Relaxed crystal structures

Li3FeN2 (Ibam), relaxed in LDA:
{"group": "Ibam", "cell": {"a": 4.698, "b": 9.311, "c": 4.578}, "sites": [["Fe", "4a", 0, 0, 0.25], ["Li", "4b", 0.5, 0, 0.25], ["Li", "8g", 0, 0.2581, 0.25], ["N", "8j", 0.2234, 0.1145, 0]]}

MnFeN (P31m), relaxed in LDA:
{"group": "P31m", "cell": {"a": 4.524, "c": 4.372}, "sites": [["Mn", "3c", 0.3371, 0, 0.25], ["Fe", "3c", 0.663, 0, 0.7615], ["N", "1a", 0, 0, 0.0096], ["N", "2b", "1/3", "2/3", 0.5047]]}

LiFeN (Pmn21), relaxed in LDA:
{"group": "Pmn2_1", "cell": {"a": 2.81, "b": 4.539, "c": 4.202}, "sites": [["Li", "2a", 0, 0.9958, 0.7], ["Fe", "2a", 0, 0.5219, 0.3844], ["N", "2a", 0, 0.285, 0.0493]]}

LiMnN (Pmn21), relaxed in LDA:
{"group": "Pmn2_1", "cell": {"a": 2.719, "b": 4.652, "c": 4.292}, "sites": [["Li", "2a", 0, 0.9982, 0.7], ["Mn", "2a", 0, 0.5114, 0.3814], ["N", "2a", 0, 0.2753, 0.047]]}

Li5Mn3Fe2N5 (Pmn21), relaxed in LDA:
{"group": "Pmn2_1", "cell": {"a": 2.755, "b": 4.597, "c": 21.3}, "sites": [["Li", "2a", 0, 0.9999, 0.1396], ["Li", "2a", 0, 1.0025, 0.3392], ["Li", "2a", 0, 0.9962, 0.5412], ["Li", "2a", 0, 0.9983, 0.7399], ["Li", "2a", 0, 0.9986, 0.9406], ["Fe", "2a", 0, 0.5161, 0.0773], ["Fe", "2a", 0, 0.5177, 0.277], ["Mn", "2a", 0, 0.5123, 0.478], ["Mn", "2a", 0, 0.515, 0.6773], ["Mn", "2a", 0, 0.5121, 0.8771], ["N", "2a", 0, 0.2785, 0.0102], ["N", "2a", 0, 0.2835, 0.2093], ["N", "2a", 0, 0.2787, 0.4104], ["N", "2a", 0, 0.2791, 0.6107], ["N", "2a", 0, 0.2787, 0.8098]]}
